Relaxed structures: R-3m Sr3P2O8(01-12) on I-42d CuGaS2(110)

2 cells of Sr3P2O8(01-12) on 2 of CuGaS2(110), with [01-1-1] along [1-10]; the film is strained by +3.2% and −2.5% in the plane and −0.1% along its normal. The learned potential PET-MAD placed the film on the substrate, for up to three pairs of terminations. DFT then relaxed up to 6 Å on each side of the interface, with the rest of the substrate held and the rest of the film rigid, and the same atoms of each slab alone.

The interface (24 Cu, 24 Ga, 80 O, 20 P, 48 S and 30 Sr atoms), relaxed in r2SCAN+rVV10:
226
Lattice="4.3727 6.0972 0 -8.5019 6.0972 0 0 0 57.6" pbc="T T F"
S -3.189 2.337 7.177
S -5.254 8.434 7.177
S -7.486 5.406 7.502
S -1.048 5.406 7.502
Cu -1.369 3.237 8.031
Ga -5.573 6.471 8.022
Ga 0.864 6.471 8.022
Cu -3.434 9.334 8.031
Cu -6.149 8.968 9.199
Cu 0.289 8.968 9.199
S 0.088 2.283 9.409
S -4.242 5.25 9.377
S 2.195 5.25 9.377
Ga -2.126 6.092 9.374
Ga 4.312 6.092 9.374
S -1.976 8.38 9.409
S -3.174 2.287 11.243
Cu -5.294 6.093 11.239
Cu 1.143 6.093 11.239
S -5.239 8.384 11.243
Ga -1.013 3.061 11.253
S -7.455 5.346 11.261
S -1.018 5.346 11.261
Ga -3.078 9.158 11.253
Cu 0 0 13.129
S 0.029 2.285 13.131
Ga -4.251 3.049 13.129
Ga 2.186 3.049 13.129
S -4.22 5.337 13.127
S 2.218 5.337 13.127
Cu -2.065 6.097 13.129
S -2.035 8.382 13.131
S -3.187 2.288 15.007
Cu -1.032 3.049 15.005
S -1.003 5.334 15.003
Ga -5.283 6.097 15.005
Ga 1.154 6.097 15.005
S -5.252 8.385 15.007
Cu -3.097 9.146 15.005
S -3.067 11.431 15.003
Ga 0 0 16.881
S 0.031 2.288 16.879
Cu -4.251 3.049 16.881
Cu 2.186 3.049 16.881
S -4.221 5.334 16.883
S 2.216 5.334 16.883
Ga -2.065 6.097 16.881
S -2.033 8.385 16.879
Ga -1.032 3.049 18.757
S -7.438 5.337 18.758
S -1.001 5.337 18.758
Cu -5.283 6.097 18.757
Cu 1.154 6.097 18.757
S -5.254 8.382 18.755
S 1.183 8.382 18.755
Ga -3.097 9.146 18.757
Cu 0 0 20.632
S 0.029 2.285 20.634
Ga -4.251 3.049 20.632
Ga 2.186 3.049 20.632
S -4.22 5.337 20.631
S 2.218 5.337 20.631
Cu -2.065 6.097 20.632
S -2.035 8.382 20.634
S -3.187 2.288 22.51
Cu -1.032 3.049 22.508
S -1.003 5.334 22.506
Ga -5.283 6.097 22.508
Ga 1.154 6.097 22.508
S -5.252 8.385 22.51
Cu -3.097 9.146 22.508
S -3.067 11.431 22.506
S 0.077 2.287 24.326
S -4.216 5.317 24.368
S 2.205 5.344 24.403
Ga -2.061 6.103 24.394
Ga 4.362 6.089 24.371
S -2.054 8.382 24.388
Cu 0.101 9.127 24.385
Cu -6.274 9.153 24.432
Ga -1.037 3.123 26.122
Cu -5.314 6.14 26.166
S 1.218 8.352 26.242
S -3.047 11.386 26.218
S -1.001 5.38 26.295
Ga -3.066 9.085 26.321
Cu 1.228 6.028 26.372
S -5.253 8.398 26.351
Cu 3.906 6.084 27.572
Ga -4.122 3.368 27.946
S -0.094 2.235 27.95
S -4.367 5.558 28.126
Cu -2.179 6.102 28.137
S -1.855 8.365 28.144
Ga 2.062 2.931 28.225
S 2.029 5.165 28.332
O -3.278 3.11 29.682
O -7.709 6.316 29.868
O -6.1 8.301 29.985
Sr -1.827 10.501 30.141
O -1.821 5.179 30.152
Sr 2.688 7.268 30.175
P -2.766 4.145 30.762
P -7.016 7.303 30.793
O -3.955 4.8 31.501
O 0.436 1.974 31.62
O 0.673 6.984 31.627
O -1.417 8.492 31.609
Sr 0.354 4.522 31.659
O 2.777 5.37 31.719
Sr -3.682 7.381 31.661
O -3.644 9.941 31.661
O -1.969 3.31 31.798
O -6.091 6.538 31.769
P -0.498 7.57 32.421
P -4.76 10.573 32.508
O -1.346 6.399 32.979
O -5.545 9.457 33.203
Sr 2.57 7.352 33.475
Sr -1.661 10.396 33.464
O 0.11 8.427 33.571
O -4.064 11.502 33.554
O -0.149 3.541 33.992
O -4.374 6.563 33.989
Sr -2.6 4.578 34.125
Sr -6.857 7.644 34.104
O 1.291 5.564 34.51
O -2.934 8.589 34.501
P 0.487 4.407 35.112
P -3.763 7.453 35.11
O -0.411 1.006 35.764
O -2.447 2.482 35.766
O -4.662 4.055 35.764
O -6.698 5.531 35.766
Sr -0.462 7.573 35.879
Sr -4.713 10.621 35.879
O 1.399 3.522 35.993
O -0.64 4.991 35.992
O -2.852 6.571 35.993
O -4.891 8.04 35.992
P -1.536 1.595 36.644
P -5.787 4.643 36.644
O 2.025 6.551 37.269
O -2.226 9.6 37.269
Sr -2.696 4.461 37.612
Sr -6.947 7.51 37.612
O -0.903 2.483 37.74
O -5.154 5.531 37.74
O -1.082 6.697 38.218
O -5.333 9.746 38.218
Sr 0.71 4.722 38.346
Sr -3.541 7.771 38.346
O 0.358 8.73 38.686
O -3.893 11.778 38.686
P -0.45 7.588 39.312
P -4.701 10.636 39.312
O 0.867 2.616 39.967
O -1.347 4.189 39.964
O -3.384 5.665 39.967
O -5.598 7.237 39.964
Sr -1.52 1.609 40.08
Sr -5.771 4.658 40.08
O 2.675 5.125 40.193
O 0.462 6.705 40.194
O -1.576 8.173 40.193
O -3.789 9.753 40.194
P -2.473 4.777 40.845
P -6.724 7.825 40.845
O -3.285 3.636 41.47
O -7.535 6.685 41.47
Sr 0.619 4.595 41.812
Sr -3.632 7.643 41.812
O -1.839 5.665 41.941
O -6.09 8.714 41.941
O 2.232 6.831 42.418
O -2.018 9.879 42.418
Sr -0.226 7.904 42.546
Sr -4.477 10.953 42.546
O -0.701 2.766 42.887
O -4.952 5.815 42.887
P -1.509 1.624 43.513
P -5.76 4.673 43.513
O 1.967 4.322 44.165
O -0.069 5.798 44.167
O -2.284 7.371 44.165
O -4.32 8.847 44.167
Sr -2.457 4.791 44.281
Sr -6.708 7.84 44.281
O -0.596 0.741 44.395
O -2.634 2.21 44.394
O -4.847 3.79 44.395
O -6.885 5.258 44.394
P 0.842 4.91 45.046
P -3.409 7.959 45.046
O 0.024 3.778 45.672
O -4.227 6.827 45.672
O 1.481 5.798 46.148
Sr -0.31 7.791 46.063
O -2.77 8.846 46.148
Sr -4.561 10.84 46.063
O -3.072 3.941 46.627
O -7.323 6.989 46.627
Sr -1.271 1.963 46.691
Sr -5.522 5.011 46.691
O -1.626 5.964 47.091
O -5.877 9.013 47.091
P -2.436 4.828 47.744
P -6.687 7.877 47.744
Sr 0.857 4.917 48.406
O 3.265 5.975 48.416
O 1.061 7.541 48.422
Sr -3.394 7.966 48.406
O -0.986 9.024 48.416
O -3.19 10.59 48.422
O 0.657 2.381 48.566
O -1.491 3.926 48.563
O -3.594 5.429 48.566
O -5.742 6.974 48.563
P -0.093 8.107 49.334
P -4.344 11.155 49.334
O -0.937 6.952 49.832
O -5.188 10.001 49.832
Sr -1.335 1.884 49.972
Sr -5.586 4.933 49.972
O -3.831 2.891 50.428
O -8.082 5.939 50.428

The strained slab of R-3m Sr3P2O8(01-12) alone (80 O, 20 P and 30 Sr atoms), relaxed in r2SCAN+rVV10:
130
Lattice="4.3727 6.0972 0 -8.5019 6.0972 0 0 0 34.56" pbc="T T F"
O -3.296 3.276 6.915
O -7.547 6.324 6.915
Sr -1.596 1.288 7.369
Sr -5.847 4.336 7.369
O -1.539 5.06 7.464
O -5.789 8.107 7.463
P -2.639 4.156 7.991
P -6.889 7.205 7.99
O 0.473 1.893 8.733
O -3.778 4.941 8.734
O 2.84 5.384 8.777
O 0.713 6.962 8.827
O -1.411 8.432 8.777
O -3.538 10.01 8.827
Sr 0.417 4.463 9.004
Sr -3.834 7.511 9.004
O -1.957 3.23 9.071
O -6.208 6.279 9.071
P -0.474 7.539 9.616
P -4.725 10.588 9.616
O -1.283 6.38 10.237
O -5.534 9.429 10.237
Sr 2.557 7.333 10.694
Sr -1.694 10.382 10.694
O 0.107 8.438 10.754
O -4.144 11.487 10.754
O -0.17 3.475 11.239
O -4.42 6.524 11.239
Sr -2.625 4.564 11.279
Sr -6.876 7.612 11.278
O 1.273 5.504 11.681
O -2.977 8.553 11.681
P 0.466 4.374 12.332
P -3.785 7.422 12.332
O -0.42 0.992 12.981
O -2.456 2.468 12.983
O -4.671 4.04 12.981
O -6.707 5.516 12.983
Sr -0.471 7.558 13.096
Sr -4.722 10.607 13.096
O 1.39 3.508 13.21
O -0.649 4.976 13.21
O -2.861 6.556 13.21
O -4.9 8.025 13.21
P -1.545 1.58 13.862
P -5.796 4.628 13.862
O 2.016 6.536 14.486
O -2.235 9.585 14.486
Sr -2.705 4.446 14.829
Sr -6.956 7.495 14.829
O -0.912 2.468 14.957
O -5.163 5.517 14.957
O -1.091 6.682 15.435
O -5.342 9.731 15.435
Sr 0.701 4.707 15.563
Sr -3.55 7.756 15.563
O 0.349 8.715 15.903
O -3.902 11.764 15.903
P -0.459 7.573 16.53
P -4.71 10.622 16.53
O 0.858 2.601 17.184
O -1.356 4.174 17.181
O -3.393 5.65 17.184
O -5.607 7.223 17.181
Sr -1.529 1.594 17.297
Sr -5.78 4.643 17.297
O 2.666 5.11 17.41
O 0.453 6.69 17.411
O -1.585 8.159 17.41
O -3.798 9.739 17.411
P -2.482 4.762 18.062
P -6.733 7.811 18.062
O -3.294 3.621 18.687
O -7.545 6.67 18.687
Sr 0.61 4.58 19.03
Sr -3.641 7.628 19.03
O -1.848 5.65 19.158
O -6.099 8.699 19.158
O 2.223 6.816 19.636
O -2.028 9.864 19.636
Sr -0.235 7.89 19.763
Sr -4.486 10.938 19.763
O -0.71 2.752 20.104
O -4.961 5.8 20.104
P -1.518 1.609 20.73
P -5.769 4.658 20.73
O 1.958 4.308 21.382
O -0.078 5.783 21.384
O -2.293 7.356 21.382
O -4.329 8.832 21.384
Sr -2.466 4.777 21.498
Sr -6.717 7.825 21.498
O -0.605 0.726 21.612
O -2.643 2.195 21.611
O -4.856 3.775 21.612
O -6.894 5.244 21.611
P 0.833 4.896 22.263
P -3.418 7.944 22.263
O 0.015 3.764 22.889
O -4.236 6.812 22.889
Sr -0.319 7.776 23.28
Sr -4.57 10.825 23.28
O 1.472 5.783 23.365
O -2.779 8.832 23.365
O -3.081 3.926 23.844
O -7.332 6.975 23.844
Sr -1.28 1.948 23.908
Sr -5.531 4.997 23.908
O -1.635 5.95 24.308
O -5.886 8.998 24.308
P -2.445 4.814 24.962
P -6.696 7.862 24.962
Sr 0.848 4.903 25.623
O 3.256 5.96 25.633
O 1.052 7.526 25.639
Sr -3.403 7.951 25.623
O -0.995 9.009 25.633
O -3.199 10.575 25.639
O 0.648 2.366 25.783
O -1.5 3.911 25.78
O -3.603 5.415 25.783
O -5.751 6.96 25.78
P -0.102 8.092 26.551
P -4.353 11.14 26.551
O -0.946 6.938 27.049
O -5.197 9.986 27.049
Sr -1.344 1.869 27.189
Sr -5.595 4.918 27.189
O -3.84 2.876 27.645
O -8.091 5.925 27.645
